Relaxed structures from a DFT study of an adatom of H on free-standing monolayer WS2 (2H) under 2% biaxial compression

They can include metastable forms and reference structures, such as a clean host or a free molecule. Learned potentials proposed many of the starting structures, and made any amorphous part.

A slab (HS72W36, charge -1), relaxed in r2SCAN+rVV10:
109
Lattice="18.6395 0 0 -9.3197 16.1423 0 0 0 19" pbc="T T F"
S 7.764 4.478 7.341
S 10.877 4.478 7.341
S -3.102 7.177 7.349
S 3.103 7.177 7.349
S 6.205 7.171 7.332
S 9.32 7.167 7.325
S 12.435 7.171 7.332
S 7.751 9.856 7.299
S 10.889 9.856 7.299
S 0.001 1.785 7.375
S 3.102 1.789 7.364
S 6.209 1.789 7.358
S 9.32 1.789 7.353
S 12.432 1.789 7.358
S 15.539 1.789 7.365
S -1.55 4.481 7.359
S 1.552 4.481 7.359
S 4.656 4.482 7.35
S 13.985 4.481 7.351
S 0.001 7.177 7.355
S -4.661 9.877 7.351
S -1.552 9.871 7.357
S 1.554 9.871 7.358
S 4.663 9.877 7.351
S -6.237 12.575 7.382
S -3.12 12.561 7.369
S 0.001 12.559 7.364
S 3.121 12.561 7.369
S 6.238 12.575 7.383
S 9.32 12.6 7.362
S -7.778 15.227 7.405
S -4.669 15.244 7.371
S -1.557 15.244 7.363
S 1.558 15.244 7.363
S 4.671 15.244 7.372
S 7.78 15.227 7.406
W 9.32 10.758 8.829
W 6.211 0.001 8.948
W 9.32 0.001 8.944
W 12.43 0.001 8.949
W 4.659 2.695 8.942
W 7.766 2.692 8.934
W 10.874 2.692 8.934
W 13.982 2.694 8.942
W -3.107 5.386 8.937
W 0.001 5.385 8.942
W 3.108 5.386 8.936
W 6.215 5.385 8.926
W 9.32 5.38 8.918
W 12.426 5.385 8.926
W -4.662 8.074 8.926
W -1.553 8.075 8.939
W 1.555 8.075 8.939
W 4.663 8.074 8.926
W 7.766 8.073 8.903
W 10.875 8.073 8.903
W -3.109 10.761 8.943
W 0.001 10.763 8.945
W 3.11 10.761 8.944
W 6.236 10.756 8.927
W 12.404 10.756 8.927
W -1.556 13.452 8.949
W 1.557 13.452 8.949
W 0.001 0.01 8.983
W 3.108 0.007 8.958
W 15.533 0.007 8.959
W -1.553 2.695 8.952
W 1.554 2.694 8.952
W 7.812 13.445 9.022
W 10.829 13.446 9.021
W -4.668 13.458 8.96
W 4.67 13.457 8.961
S 0.001 1.817 10.55
S 3.113 1.807 10.539
S 6.216 1.801 10.525
S 9.32 1.8 10.521
S 12.424 1.801 10.525
S 15.528 1.807 10.539
S -1.556 4.496 10.527
S 1.557 4.496 10.527
S 4.666 4.494 10.519
S 7.77 4.492 10.511
S 10.87 4.492 10.511
S 13.974 4.494 10.519
S -3.113 7.181 10.518
S 0.001 7.18 10.524
S 3.115 7.181 10.518
S 6.225 7.185 10.506
S 9.32 7.182 10.488
S 12.415 7.186 10.506
S -4.678 9.863 10.513
S -1.555 9.864 10.529
S 1.556 9.864 10.529
S 4.679 9.863 10.513
S 7.813 9.883 10.482
S 10.828 9.883 10.482
S -6.207 12.534 10.549
S 6.208 12.534 10.55
S -3.109 12.551 10.533
S 0 12.555 10.531
S 3.11 12.551 10.533
S -1.552 15.248 10.531
S 1.553 15.248 10.531
S -4.658 15.252 10.543
S 4.66 15.252 10.543
S -7.759 15.271 10.569
S 7.761 15.271 10.569
S 9.321 12.714 10.776
H 9.322 13.837 11.701

A slab (HS72W36, charge -1), relaxed in HSE06:
109
Lattice="18.5744 0 0 -9.2872 16.0859 0 0 0 19" pbc="T T F"
S 9.276 1.789 7.348
S 12.373 1.793 7.33
S 15.477 1.813 7.3
S 10.828 4.477 7.348
S 13.929 4.48 7.338
S 1.536 15.188 7.338
S 4.62 15.18 7.3
S 0.004 1.752 7.396
S 3.086 1.78 7.384
S 6.181 1.787 7.368
S -1.54 4.462 7.358
S 1.544 4.454 7.38
S 4.638 4.467 7.374
S 7.732 4.472 7.363
S 0.004 7.147 7.366
S 3.097 7.148 7.374
S -3.094 7.153 7.356
S 6.19 7.155 7.374
S 9.283 7.158 7.368
S 12.38 7.157 7.359
S -4.647 9.835 7.368
S -1.548 9.83 7.363
S 1.552 9.828 7.366
S 4.655 9.841 7.38
S 7.741 9.842 7.384
S 10.831 9.84 7.376
S -6.202 12.517 7.387
S -3.102 12.512 7.368
S -0.003 12.507 7.356
S 3.105 12.507 7.358
S 6.224 12.526 7.396
S 9.274 12.534 7.422
S -7.765 15.192 7.421
S -4.654 15.191 7.376
S -1.556 15.191 7.359
S 7.782 15.168 7.376
W 15.47 0.005 8.82
W 9.288 0 8.928
W 12.381 0 8.902
W 7.737 2.681 8.938
W 10.831 2.683 8.919
W 13.93 2.682 8.902
W 17.007 2.667 8.929
W -0.004 5.36 8.948
W 6.189 5.363 8.949
W 9.286 5.363 8.938
W 12.383 5.361 8.928
W 15.477 5.36 8.928
W -4.642 8.041 8.94
W -1.548 8.042 8.942
W 1.547 8.044 8.95
W 10.837 8.044 8.947
W -3.094 10.723 8.946
W 0.001 10.724 8.942
W 3.095 10.728 8.947
W -1.546 13.404 8.94
W 1.549 13.407 8.928
W 4.646 13.429 8.928
W -3.095 16.084 8.947
W 3.101 -0.001 8.967
W 1.545 2.672 8.968
W 4.64 2.68 8.955
W 3.092 5.361 8.954
W 4.643 8.047 8.954
W 7.739 8.046 8.955
W -6.189 10.723 8.958
W 6.198 10.731 8.968
W 9.291 10.72 8.967
W -7.731 13.4 8.992
W -4.641 13.404 8.958
W 7.756 13.447 9.035
W 9.259 16.05 9.035
S 15.468 1.735 10.475
S 3.099 1.788 10.546
S 6.197 1.787 10.526
S 9.294 1.787 10.509
S 12.388 1.785 10.483
S -1.563 4.454 10.511
S 1.54 4.47 10.534
S 4.643 4.469 10.532
S 7.743 4.466 10.521
S 10.839 4.462 10.509
S 13.932 4.452 10.501
S -3.096 7.14 10.516
S -0.005 7.149 10.527
S 6.19 7.149 10.532
S 9.29 7.144 10.526
S 12.387 7.139 10.518
S 3.093 7.151 10.531
S -4.636 9.822 10.527
S -1.545 9.828 10.523
S 1.546 9.835 10.527
S 4.638 9.836 10.534
S 7.74 9.827 10.546
S 10.843 9.819 10.54
S -3.085 12.509 10.527
S 0.008 12.516 10.516
S 3.101 12.531 10.511
S -4.63 15.191 10.54
S -1.537 15.193 10.518
S 1.562 15.199 10.501
S 4.684 15.227 10.475
S -0.021 1.807 10.551
S -6.171 12.5 10.552
S 6.163 12.52 10.551
S 9.306 12.49 10.571
S -7.712 15.186 10.571
S 7.888 15.107 10.801
H 8.855 14.548 11.7

A slab (HS72W36, charge -2, net moment 1 μB), relaxed in r2SCAN+rVV10:
109
Lattice="18.6395 0 0 -9.3197 16.1423 0 0 0 19" pbc="T T F"
S 6.208 1.796 7.348
S 9.313 1.793 7.329
S 12.415 1.8 7.308
S 15.533 1.812 7.286
S -1.546 4.477 7.341
S 7.756 4.49 7.335
S 10.87 4.49 7.329
S 13.976 4.492 7.32
S -3.101 7.182 7.339
S 0.006 7.171 7.345
S 3.105 7.176 7.346
S 9.315 7.177 7.348
S 12.422 7.183 7.343
S -4.661 9.869 7.348
S -1.558 9.868 7.337
S 1.559 9.861 7.345
S -0.004 12.547 7.339
S -3.111 12.554 7.348
S 3.117 12.553 7.341
S -1.562 15.245 7.343
S 1.545 15.244 7.32
S 4.644 15.236 7.286
S 7.797 15.228 7.333
S 0.005 1.755 7.376
S 3.098 1.787 7.364
S 1.552 4.476 7.356
S 4.658 4.481 7.351
S 6.215 7.178 7.351
S 4.666 9.87 7.356
S 7.768 9.875 7.364
S 10.872 9.879 7.354
S -6.229 12.565 7.357
S 6.249 12.57 7.376
S 9.309 12.576 7.398
S -7.79 15.244 7.398
S -4.673 15.239 7.354
W 15.53 0.002 8.815
W 9.321 0 8.916
W 12.427 0.005 8.892
W 4.657 2.689 8.939
W 7.77 2.701 8.925
W 10.871 2.692 8.907
W 13.976 2.687 8.891
W 17.068 2.674 8.915
W -0.003 5.379 8.933
W 3.106 5.387 8.938
W 6.212 5.381 8.934
W 9.313 5.372 8.925
W 12.427 5.38 8.916
W 15.531 5.379 8.915
W -4.659 8.07 8.926
W -1.547 8.08 8.928
W 1.553 8.071 8.935
W 4.654 8.069 8.938
W 7.767 8.074 8.939
W 10.873 8.075 8.933
W -6.21 10.771 8.944
W -3.105 10.76 8.932
W -0.005 10.752 8.928
W 3.106 10.765 8.933
W -4.667 13.444 8.944
W -1.552 13.452 8.927
W 1.554 13.455 8.915
W 4.666 13.476 8.915
W -3.11 16.14 8.933
W 3.112 -0.001 8.95
W 1.554 2.687 8.951
W 6.216 10.762 8.951
W 9.323 10.757 8.95
W -7.759 13.447 8.977
W 7.788 13.519 9.014
W 9.273 16.09 9.014
S 15.526 1.744 10.471
S -0.017 1.803 10.537
S 3.11 1.795 10.532
S 6.222 1.797 10.516
S 9.329 1.792 10.503
S 12.429 1.792 10.482
S -1.567 4.469 10.5
S 1.549 4.491 10.526
S 4.663 4.483 10.524
S 7.766 4.485 10.521
S 10.879 4.476 10.503
S 13.98 4.467 10.495
S -3.103 7.17 10.507
S -0.001 7.172 10.52
S 3.101 7.178 10.528
S 6.215 7.172 10.524
S 9.321 7.165 10.516
S 12.429 7.167 10.507
S -4.651 9.856 10.52
S -1.555 9.866 10.522
S 1.555 9.867 10.52
S 4.652 9.865 10.526
S 7.767 9.862 10.532
S 10.882 9.86 10.532
S -3.095 12.552 10.52
S 0.006 12.555 10.507
S 3.113 12.574 10.5
S 6.197 12.565 10.537
S -4.651 15.24 10.533
S -1.545 15.247 10.507
S 1.568 15.253 10.495
S 4.7 15.276 10.471
S -6.2 12.547 10.552
S 9.339 12.534 10.563
S -7.739 15.24 10.563
S 7.894 15.172 10.792
H 8.865 14.611 11.714

A slab (HS72W36, charge -2, net moment 1 μB), relaxed in r2SCAN+rVV10:
109
Lattice="18.6395 0 0 -9.3197 16.1423 0 0 0 19" pbc="T T F"
S 3.106 1.811 7.284
S 6.224 1.799 7.306
S 9.327 1.793 7.328
S 12.432 1.795 7.348
S 1.546 4.476 7.34
S 4.663 4.492 7.318
S 7.77 4.489 7.327
S 10.884 4.489 7.335
S -3.105 7.174 7.346
S -0.006 7.17 7.344
S 3.102 7.181 7.337
S 6.218 7.182 7.342
S 9.325 7.177 7.348
S -1.559 9.86 7.344
S 1.559 9.866 7.336
S 4.662 9.869 7.348
S 0.005 12.546 7.337
S -3.116 12.551 7.34
S 3.112 12.554 7.348
S -7.797 15.227 7.33
S -4.644 15.235 7.284
S -1.544 15.243 7.318
S 1.563 15.244 7.342
S -0.006 1.754 7.375
S 15.541 1.786 7.365
S -1.552 4.475 7.356
S 13.982 4.48 7.351
S 12.425 7.177 7.351
S -4.666 9.869 7.355
S 7.768 9.879 7.354
S 10.872 9.875 7.365
S -6.25 12.568 7.375
S 6.23 12.564 7.358
S 9.331 12.575 7.398
S 4.673 15.238 7.354
S 7.79 15.243 7.398
W 3.109 0 8.814
W 6.212 0.003 8.89
W 9.318 -0.001 8.914
W 1.571 2.672 8.914
W 4.663 2.686 8.889
W 7.769 2.691 8.906
W 10.87 2.699 8.924
W 13.982 2.688 8.939
W -3.105 5.386 8.938
W 0.003 5.378 8.932
W 3.109 5.378 8.913
W 6.212 5.378 8.914
W 9.327 5.371 8.924
W 12.428 5.38 8.934
W -4.654 8.068 8.938
W -1.553 8.07 8.934
W 1.548 8.079 8.927
W 4.659 8.069 8.926
W 7.766 8.075 8.933
W 10.873 8.073 8.939
W -3.106 10.764 8.932
W 0.005 10.751 8.927
W 3.105 10.759 8.932
W 6.21 10.77 8.945
W 4.667 13.443 8.945
W -4.666 13.475 8.914
W -1.554 13.454 8.913
W 1.552 13.451 8.926
W 3.111 16.139 8.933
W 17.086 2.687 8.951
W 9.316 10.756 8.951
W 12.424 10.762 8.95
W 7.759 13.447 8.978
W -7.788 13.519 9.014
W -9.272 16.089 9.014
W 6.207 16.14 8.951
S 3.114 1.743 10.469
S 0.017 1.802 10.536
S 6.21 1.791 10.48
S 9.31 1.791 10.501
S 12.417 1.796 10.516
S 15.53 1.794 10.532
S -1.548 4.49 10.526
S 1.567 4.468 10.499
S 4.659 4.466 10.493
S 7.76 4.475 10.501
S 10.874 4.483 10.52
S 13.977 4.482 10.524
S -3.101 7.177 10.528
S 0.002 7.171 10.519
S 3.104 7.168 10.506
S 6.211 7.165 10.506
S 9.318 7.164 10.516
S 12.425 7.171 10.524
S -4.651 9.865 10.526
S -1.554 9.866 10.519
S 1.554 9.864 10.521
S 4.651 9.855 10.52
S 7.757 9.858 10.533
S 10.873 9.861 10.532
S -6.196 12.564 10.537
S -3.113 12.574 10.499
S -0.006 12.554 10.506
S 3.095 12.551 10.519
S 1.545 15.247 10.506
S 4.651 15.239 10.533
S -4.699 15.275 10.469
S -1.568 15.252 10.493
S 6.2 12.547 10.553
S 9.302 12.534 10.564
S 7.74 15.239 10.564
S -7.893 15.171 10.794
H 9.776 14.611 11.716

A slab (HS72W36, charge +1), relaxed in HSE06:
109
Lattice="18.5744 0 0 -9.2872 16.0859 0 0 0 19" pbc="T T F"
S 0.015 1.786 7.297
S 3.106 1.781 7.295
S 6.202 1.782 7.287
S 9.297 1.782 7.287
S 12.393 1.782 7.294
S 15.484 1.786 7.296
S -1.537 4.46 7.293
S 1.56 4.463 7.291
S 4.655 4.462 7.287
S 7.75 4.462 7.286
S 10.844 4.462 7.287
S 13.939 4.463 7.29
S -3.086 7.142 7.286
S 0.011 7.142 7.286
S 3.107 7.143 7.286
S 6.203 7.143 7.287
S 9.297 7.143 7.287
S 12.392 7.143 7.286
S -4.634 9.825 7.286
S -1.538 9.824 7.285
S 1.559 9.824 7.286
S 4.655 9.822 7.291
S 7.75 9.824 7.295
S 10.845 9.822 7.291
S -6.183 12.506 7.294
S -3.086 12.506 7.286
S 0.011 12.506 7.286
S 3.108 12.506 7.293
S 6.2 12.499 7.297
S 9.3 12.499 7.298
S -7.722 15.188 7.298
S -4.632 15.188 7.291
S -1.538 15.187 7.286
S 1.556 15.188 7.29
S 4.647 15.188 7.296
S 7.75 15.186 7.342
W 0.05 0.017 8.887
W 15.45 0.017 8.886
W -1.538 2.676 8.879
W 1.562 2.682 8.878
W 4.657 2.677 8.871
W 7.75 2.676 8.867
W 10.842 2.677 8.87
W 13.938 2.682 8.877
W -3.087 5.358 8.87
W 0.012 5.358 8.87
W 3.109 5.357 8.869
W 6.203 5.356 8.867
W 9.297 5.356 8.867
W 12.391 5.357 8.868
W -4.633 8.037 8.867
W -1.538 8.037 8.866
W 1.558 8.037 8.867
W 4.654 8.034 8.869
W 7.75 8.033 8.871
W 10.845 8.034 8.869
W -6.18 10.715 8.871
W -3.085 10.718 8.866
W 0.01 10.718 8.866
W 3.105 10.715 8.87
W 6.197 10.711 8.878
W 9.302 10.711 8.878
W -7.728 13.398 8.88
W -4.631 13.4 8.871
W -1.538 13.399 8.867
W 1.555 13.4 8.87
W 4.653 13.398 8.879
W 7.75 13.354 8.887
W -6.173 16.079 8.878
W -3.083 16.082 8.869
W 0.008 16.082 8.868
W 3.098 16.079 8.877
S 9.294 1.783 10.45
S 7.75 4.462 10.448
S 10.843 4.464 10.449
S -3.085 7.147 10.448
S 0.01 7.147 10.448
S 3.105 7.144 10.449
S 9.298 7.14 10.45
S 12.394 7.143 10.449
S -4.63 9.823 10.448
S -1.537 9.824 10.446
S 1.555 9.823 10.448
S -3.082 12.503 10.448
S 0.008 12.503 10.448
S -1.537 15.186 10.449
S 7.749 15.186 10.364
S 0.019 1.806 10.466
S 3.115 1.787 10.456
S 6.205 1.783 10.45
S 12.384 1.786 10.455
S 15.48 1.806 10.466
S -1.538 4.471 10.452
S 1.563 4.473 10.453
S 4.657 4.465 10.45
S 13.937 4.473 10.453
S 6.201 7.14 10.45
S 4.647 9.815 10.453
S 7.75 9.814 10.456
S 10.852 9.815 10.454
S -6.173 12.501 10.453
S 3.098 12.501 10.452
S 6.185 12.486 10.466
S 9.314 12.486 10.467
S -7.704 15.182 10.467
S -4.622 15.185 10.454
S 1.547 15.185 10.453
S 4.629 15.182 10.466
H 7.752 15.185 11.715

A slab (HS72W36, net moment 1 μB), relaxed in HSE06:
109
Lattice="18.5744 0 0 -9.2872 16.0859 0 0 0 19" pbc="T T F"
S 12.38 1.789 7.348
S 15.482 1.804 7.337
S 4.631 15.181 7.337
S 0.006 1.766 7.4
S 3.092 1.784 7.384
S 6.187 1.787 7.369
S 9.282 1.787 7.357
S -1.539 4.461 7.374
S 1.549 4.46 7.383
S 4.642 4.467 7.376
S 7.736 4.47 7.366
S 10.833 4.473 7.357
S 13.933 4.476 7.354
S -3.091 7.149 7.366
S 0.005 7.145 7.375
S 3.099 7.147 7.378
S 6.192 7.152 7.376
S 9.286 7.154 7.369
S 12.384 7.153 7.364
S -4.643 9.832 7.37
S -1.544 9.828 7.37
S 1.554 9.828 7.374
S 4.652 9.833 7.383
S 7.741 9.836 7.384
S 10.835 9.834 7.376
S -6.196 12.514 7.382
S -3.097 12.51 7.37
S 0.003 12.507 7.366
S 3.106 12.508 7.374
S 6.213 12.516 7.4
S 9.281 12.52 7.405
S -7.75 15.193 7.405
S -4.647 15.191 7.376
S -1.551 15.189 7.364
S 1.542 15.187 7.354
S 7.761 15.18 7.409
W 6.195 -0.002 8.949
W 9.288 -0.001 8.938
W 12.379 -0.001 8.927
W 15.453 0.015 8.885
W 7.74 2.68 8.943
W 10.834 2.682 8.932
W 13.93 2.685 8.927
W -3.095 5.36 8.943
W 9.288 5.361 8.943
W 12.384 5.361 8.938
W -4.641 8.041 8.946
W 10.838 8.041 8.949
W -3.092 10.722 8.95
W -1.544 13.403 8.946
W 1.55 13.406 8.943
W 3.104 -0.001 8.965
W 1.55 2.677 8.97
W 4.645 2.68 8.957
W 17.025 2.671 8.955
W 0.001 5.36 8.957
W 3.098 5.36 8.959
W 6.193 5.361 8.952
W -1.545 8.041 8.95
W 1.55 8.042 8.956
W 4.646 8.042 8.959
W 7.741 8.042 8.957
W -6.187 10.722 8.956
W 0.003 10.723 8.95
W 3.098 10.724 8.957
W 6.196 10.724 8.97
W 9.292 10.717 8.965
W -7.731 13.4 8.977
W -4.64 13.403 8.956
W 4.651 13.412 8.955
W 7.751 13.409 9.009
W 9.289 16.074 9.009
S 3.105 1.788 10.546
S 6.2 1.786 10.529
S 9.293 1.787 10.518
S 12.383 1.787 10.506
S 15.467 1.77 10.509
S -1.555 4.464 10.53
S 1.549 4.472 10.542
S 4.649 4.468 10.536
S 7.745 4.465 10.526
S 10.838 4.464 10.518
S 13.929 4.462 10.517
S -3.095 7.144 10.526
S -0.001 7.149 10.535
S 3.097 7.149 10.538
S 6.195 7.145 10.536
S 9.293 7.143 10.529
S 12.387 7.142 10.524
S -4.637 9.824 10.53
S -1.545 9.829 10.53
S 1.548 9.831 10.535
S 4.641 9.828 10.542
S 7.743 9.821 10.546
S 10.845 9.819 10.537
S -6.176 12.502 10.545
S -3.087 12.508 10.53
S 0.004 12.513 10.526
S 3.096 12.519 10.529
S -4.629 15.189 10.537
S -1.54 15.192 10.524
S 1.552 15.197 10.517
S 4.653 15.211 10.509
S -0.004 1.804 10.557
S 6.175 12.507 10.557
S 9.307 12.487 10.559
S -7.709 15.187 10.559
S 7.828 15.141 10.705
H 8.722 14.625 11.663

A slab (HS72W36, net moment 1 μB), relaxed in HSE06:
109
Lattice="18.5744 0 0 -9.2872 16.0859 0 0 0 19" pbc="T T F"
S 12.368 1.796 7.349
S 15.47 1.81 7.337
S 4.619 15.188 7.337
S -0.006 1.774 7.399
S 3.079 1.791 7.383
S 6.175 1.794 7.368
S 9.27 1.794 7.356
S -1.552 4.468 7.374
S 1.537 4.467 7.382
S 4.63 4.474 7.375
S 7.724 4.477 7.365
S 10.821 4.479 7.356
S 13.921 4.483 7.354
S -3.103 7.156 7.365
S -0.007 7.152 7.374
S 3.087 7.154 7.377
S 6.18 7.159 7.375
S 9.273 7.161 7.369
S 12.372 7.16 7.363
S -4.655 9.839 7.369
S -1.556 9.835 7.369
S 1.542 9.835 7.374
S 4.64 9.84 7.382
S 7.728 9.843 7.383
S 10.822 9.841 7.375
S -6.208 12.521 7.381
S -3.109 12.517 7.369
S -0.009 12.514 7.365
S 3.094 12.515 7.374
S 6.2 12.523 7.4
S 9.269 12.527 7.404
S -7.762 15.2 7.404
S -4.66 15.198 7.375
S -1.563 15.196 7.363
S 1.53 15.194 7.354
S 7.748 15.187 7.408
W 6.183 0.005 8.948
W 9.276 0.006 8.938
W 12.367 0.006 8.927
W 15.441 0.022 8.886
W 7.728 2.687 8.943
W 10.822 2.689 8.932
W 13.918 2.692 8.927
W 9.276 5.368 8.943
W 12.372 5.368 8.938
W 15.467 5.367 8.943
W -1.557 8.048 8.949
W 10.826 8.048 8.948
W 13.922 8.048 8.945
W -3.104 10.729 8.949
W -0.009 10.73 8.949
W -1.557 13.41 8.945
W 1.538 13.413 8.943
W 3.092 0.006 8.965
W 1.538 2.684 8.97
W 4.633 2.687 8.956
W 17.012 2.678 8.954
W -0.011 5.367 8.957
W 3.085 5.367 8.958
W 6.181 5.368 8.952
W 1.538 8.049 8.956
W 4.634 8.049 8.958
W 7.729 8.049 8.956
W 3.086 10.731 8.957
W 6.184 10.731 8.97
W 9.28 10.724 8.965
W 12.375 10.729 8.956
W -4.652 13.41 8.956
W 4.639 13.419 8.954
W 7.739 13.416 9.008
W 10.831 13.407 8.977
W 9.277 16.081 9.008
S 3.093 1.795 10.545
S 6.188 1.793 10.529
S 9.28 1.794 10.517
S 12.371 1.794 10.506
S 15.455 1.777 10.509
S -1.567 4.471 10.529
S 1.537 4.479 10.541
S 4.637 4.475 10.535
S 7.733 4.472 10.525
S 10.826 4.471 10.517
S 13.917 4.469 10.517
S 9.28 7.15 10.529
S 12.375 7.149 10.524
S -3.107 7.152 10.526
S -0.013 7.156 10.534
S 3.085 7.156 10.537
S 6.182 7.152 10.535
S -4.649 9.831 10.53
S -1.557 9.835 10.529
S 1.535 9.838 10.534
S 4.629 9.834 10.541
S 7.731 9.828 10.545
S 10.833 9.826 10.537
S -6.188 12.509 10.544
S -3.099 12.515 10.53
S -0.008 12.52 10.526
S 3.084 12.526 10.529
S -4.641 15.196 10.537
S -1.552 15.199 10.524
S 1.54 15.204 10.517
S 4.64 15.218 10.509
S -0.016 1.811 10.556
S 6.163 12.513 10.556
S 9.294 12.494 10.559
S -7.721 15.195 10.558
S 7.816 15.148 10.703
H 8.71 14.632 11.663

A slab (HS72W36, charge -1), relaxed in HSE06:
109
Lattice="18.5744 0 0 -9.2872 16.0859 0 0 0 19" pbc="T T F"
S 9.275 1.79 7.349
S 12.371 1.794 7.33
S 15.476 1.815 7.3
S 10.827 4.478 7.349
S 13.927 4.481 7.338
S 1.535 15.189 7.338
S 4.618 15.181 7.3
S 0.002 1.753 7.397
S 3.085 1.781 7.384
S 6.18 1.788 7.368
S -1.541 4.463 7.358
S 1.543 4.455 7.38
S 4.636 4.467 7.374
S 7.731 4.473 7.363
S 0.002 7.148 7.367
S 3.096 7.149 7.374
S -3.095 7.154 7.357
S 6.189 7.156 7.374
S 9.281 7.159 7.368
S 12.379 7.158 7.359
S -4.649 9.836 7.369
S -1.549 9.831 7.364
S 1.55 9.829 7.367
S 4.653 9.841 7.38
S 7.739 9.843 7.384
S 10.83 9.841 7.377
S -6.204 12.518 7.388
S -3.104 12.513 7.369
S -0.004 12.508 7.357
S 3.103 12.508 7.358
S 6.222 12.526 7.396
S 9.273 12.534 7.421
S -7.766 15.193 7.422
S -4.655 15.191 7.377
S -1.558 15.192 7.359
S 7.78 15.169 7.377
W 15.467 0.007 8.819
W 6.191 -0.001 8.948
W 9.287 0.001 8.929
W 12.38 0.001 8.902
W 7.736 2.682 8.939
W 10.83 2.684 8.92
W 13.929 2.684 8.902
W 17.006 2.667 8.929
W -0.005 5.361 8.948
W 6.188 5.364 8.95
W 9.285 5.364 8.939
W 12.382 5.362 8.929
W 15.476 5.361 8.928
W -4.644 8.042 8.941
W -1.549 8.043 8.942
W 1.545 8.044 8.95
W 10.836 8.044 8.948
W -3.095 10.724 8.947
W 0 10.725 8.942
W 3.094 10.729 8.948
W -1.547 13.405 8.941
W 1.547 13.408 8.928
W 4.645 13.43 8.928
W 3.099 0 8.967
W 1.544 2.673 8.968
W 4.639 2.681 8.955
W 3.091 5.361 8.954
W 4.642 8.048 8.954
W 7.737 8.047 8.955
W -6.191 10.724 8.959
W 6.196 10.732 8.968
W 9.289 10.721 8.967
W -7.732 13.401 8.992
W -4.643 13.405 8.959
W 7.755 13.447 9.035
W 9.258 16.051 9.035
S 15.467 1.736 10.475
S 3.098 1.789 10.546
S 6.196 1.788 10.526
S 9.293 1.788 10.509
S 12.387 1.785 10.483
S -1.564 4.454 10.511
S 1.539 4.471 10.534
S 4.642 4.47 10.533
S 7.742 4.467 10.522
S 10.837 4.463 10.509
S 13.931 4.453 10.502
S -3.098 7.141 10.517
S -0.006 7.149 10.528
S 6.189 7.15 10.532
S 9.289 7.145 10.526
S 12.386 7.14 10.519
S 3.092 7.152 10.532
S -4.638 9.823 10.528
S -1.546 9.829 10.523
S 1.545 9.836 10.528
S 4.637 9.837 10.534
S 7.739 9.828 10.546
S 10.842 9.82 10.54
S -3.086 12.51 10.528
S 0.006 12.517 10.517
S 3.1 12.532 10.511
S -4.631 15.192 10.54
S -1.539 15.194 10.519
S 1.561 15.2 10.502
S 4.682 15.228 10.475
S -0.023 1.808 10.551
S -6.173 12.501 10.553
S 6.162 12.521 10.551
S 9.304 12.491 10.572
S -7.713 15.188 10.572
S 7.885 15.108 10.801
H 8.854 14.549 11.7

A slab (HS72W36, charge +1), relaxed in rev-vdW-DF2:
109
Lattice="18.6587 0 0 -9.3293 16.1589 0 0 0 19" pbc="T T F"
S 0.005 1.801 7.271
S 3.111 1.796 7.27
S 6.22 1.797 7.262
S 9.329 1.797 7.262
S 12.438 1.796 7.27
S 15.544 1.801 7.271
S -1.555 4.487 7.269
S 1.557 4.489 7.266
S 4.666 4.488 7.262
S 7.775 4.489 7.261
S 10.883 4.488 7.262
S 13.991 4.489 7.266
S -3.11 7.181 7.262
S 0.001 7.181 7.262
S 3.111 7.181 7.262
S 6.221 7.181 7.262
S 9.328 7.181 7.263
S 12.438 7.181 7.262
S -4.666 9.875 7.262
S -1.555 9.875 7.261
S 1.556 9.875 7.262
S 4.666 9.873 7.266
S 7.775 9.874 7.27
S 10.883 9.873 7.266
S -6.221 12.569 7.269
S -3.11 12.569 7.262
S 0.001 12.569 7.262
S 3.112 12.569 7.269
S 6.218 12.562 7.271
S 9.332 12.561 7.271
S -7.768 15.263 7.271
S -4.663 15.263 7.266
S -1.555 15.262 7.262
S 1.553 15.263 7.266
S 4.658 15.263 7.271
S 7.774 15.261 7.314
W 0.04 0.023 8.879
W 3.118 0 8.871
W 6.222 0.002 8.862
W 9.327 0.002 8.862
W 12.431 0 8.871
W 15.509 0.023 8.879
W -1.555 2.693 8.872
W 1.559 2.7 8.871
W 4.668 2.695 8.864
W 7.775 2.694 8.861
W 10.881 2.695 8.864
W 13.99 2.7 8.871
W -3.112 5.388 8.864
W 0.002 5.388 8.864
W 3.113 5.387 8.862
W 6.221 5.386 8.861
W 9.328 5.386 8.861
W 12.436 5.387 8.863
W -4.665 8.079 8.861
W -1.555 8.079 8.86
W 1.556 8.079 8.861
W 4.665 8.076 8.863
W 7.775 8.075 8.864
W 10.884 8.076 8.863
W -6.219 10.77 8.864
W -3.11 10.773 8.86
W 0 10.773 8.86
W 3.11 10.77 8.864
W 6.216 10.766 8.871
W 9.333 10.766 8.871
W 7.775 13.419 8.879
W -7.774 13.466 8.872
W -4.662 13.467 8.864
W -1.555 13.466 8.861
W 1.553 13.467 8.864
W 4.664 13.466 8.872
S 7.775 15.262 10.368
S 0.009 1.819 10.478
S 3.119 1.801 10.467
S 6.223 1.797 10.462
S 9.326 1.797 10.462
S 12.43 1.801 10.468
S 15.54 1.819 10.478
S -1.555 4.497 10.464
S 1.56 4.498 10.465
S 4.668 4.491 10.462
S 7.774 4.489 10.46
S 10.881 4.491 10.462
S 13.989 4.499 10.465
S -3.11 7.185 10.46
S 0 7.185 10.46
S 3.11 7.182 10.461
S 6.219 7.178 10.462
S 9.33 7.178 10.462
S 12.439 7.182 10.461
S -4.662 9.874 10.46
S -1.555 9.875 10.458
S 1.552 9.873 10.46
S 4.659 9.866 10.465
S 7.775 9.864 10.468
S 10.89 9.866 10.465
S 6.204 12.549 10.478
S 9.346 12.549 10.478
S -6.213 12.564 10.464
S -3.107 12.567 10.46
S -0.002 12.567 10.46
S 3.103 12.564 10.464
S -7.749 15.257 10.478
S -4.654 15.261 10.465
S -1.555 15.261 10.461
S 1.544 15.26 10.465
S 4.64 15.257 10.477
H 7.776 15.262 11.739
